Relaxed crystal structures

BaY2PdO5 (P4/mbm), relaxed in HSE06:
{"group": "P4/mbm", "cell": {"a": 6.512, "c": 5.837}, "sites": [["Ba", "2a", 0, 0, 0], ["Y", "4h", 0.1743, 0.6743, 0.5], ["Pd", "2d", 0, 0.5, 0], ["O", "2b", 0, 0, 0.5], ["O", "8k", 0.3595, 0.8595, 0.2578]]}

BaY2PdO5 (P4/mbm), relaxed in HSEsol:
{"group": "P4/mbm", "cell": {"a": 6.452, "c": 5.786}, "sites": [["Ba", "2a", 0, 0, 0], ["Y", "4h", 0.1736, 0.6736, 0.5], ["Pd", "2d", 0, 0.5, 0], ["O", "2b", 0, 0, 0.5], ["O", "8k", 0.3593, 0.8593, 0.2575]]}

YNb2O5N (P1), relaxed in HSE06:
{"group": "P1", "cell": {"a": 5.231, "b": 5.657, "c": 14.83, "alpha": 90.02, "beta": 89.92, "gamma": 89.45}, "sites": [["Y", "1a", 0, 0, 0], ["Y", "1a", -0.0005, 0.5037, 0.4949], ["Y", "1a", 0.4753, 0.9697, 0.4978], ["Y", "1a", 0.4792, 0.4688, 0.9994], ["Nb", "1a", 0.0466, 0.5424, 0.8283], ["Nb", "1a", 0.0589, 0.0382, 0.6589], ["Nb", "1a", 0.4408, 0.4323, 0.3237], ["Nb", "1a", 0.4408, 0.9326, 0.1702], ["Nb", "1a", 0.5321, 0.4155, 0.6562], ["Nb", "1a", 0.5567, 0.9166, 0.8329], ["Nb", "1a", 0.9206, 0.552, 0.1631], ["Nb", "1a", 0.921, 0.0523, 0.3306], ["O", "1a", 0.1072, 0.8796, 0.2383], ["O", "1a", 0.1089, 0.3806, 0.2532], ["O", "1a", 0.1551, 0.325, 0.9122], ["O", "1a", 0.1995, 0.6789, 0.0882], ["O", "1a", 0.2734, 0.7936, 0.9062], ["O", "1a", 0.2027, 0.1781, 0.4023], ["O", "1a", 0.3235, 0.1465, 0.0817], ["O", "1a", 0.3226, 0.6476, 0.4091], ["O", "1a", 0.3729, 0.5916, 0.7591], ["O", "1a", 0.3807, 0.0868, 0.744], ["O", "1a", 0.6562, 0.1365, 0.9143], ["O", "1a", 0.6569, 0.6366, 0.5795], ["O", "1a", 0.7527, 0.1617, 0.5946], ["O", "1a", 0.7685, 0.6614, 0.9071], ["O", "1a", 0.7127, 0.3089, 0.4044], ["O", "1a", 0.7125, 0.8085, 0.088], ["O", "1a", 0.8188, 0.8339, 0.4113], ["O", "1a", 0.8212, 0.332, 0.0811], ["O", "1a", 0.8634, 0.3714, 0.7455], ["O", "1a", 0.8787, 0.8619, 0.7638], ["N", "1a", 0.1555, 0.8134, 0.5847], ["N", "1a", 0.2602, 0.2907, 0.5918], ["N", "1a", 0.6057, 0.6197, 0.2363], ["N", "1a", 0.608, 0.1201, 0.2547]]}

YNb2O5N (Pnma), relaxed in HSE06:
{"group": "Pnma", "cell": {"a": 11.208, "b": 7.444, "c": 5.224}, "sites": [["Y", "4c", 0.4579, 0.25, 0.0474], ["Nb", "8d", 0.356, 0.5021, 0.5312], ["O", "8d", 0.2928, 0.4348, 0.8875], ["O", "8d", 0.5272, 0.457, 0.7402], ["O", "4c", 0.6136, 0.25, 0.3164], ["N", "4c", 0.356, 0.25, 0.4492]]}

BaY6Si3B6O24F2 (P3m1), relaxed in HSE06:
{"group": "P3m1", "cell": {"a": 10.622, "c": 4.7}, "sites": [["Ba", "1a", 0, 0, -0.005], ["Y", "3d", 0.215, 0.785, 0.0499], ["Y", "3d", 0.7844, 0.2156, 0.0005], ["Si", "3d", 0.4925, 0.5075, 0.6035], ["B", "6e", 0.2508, 0.0001, 0.5213], ["O", "3d", 0.1106, 0.8894, 0.4006], ["O", "3d", 0.4262, 0.5738, 0.8236], ["O", "3d", 0.5693, 0.4307, 0.7715], ["O", "3d", 0.8558, 0.1442, 0.4069], ["O", "6e", 0.002, 0.2631, 0.8226], ["O", "6e", 0.0269, 0.3925, 0.3824], ["F", "1b", "1/3", "2/3", 0.2558], ["F", "1c", "2/3", "1/3", 0.2017]]}
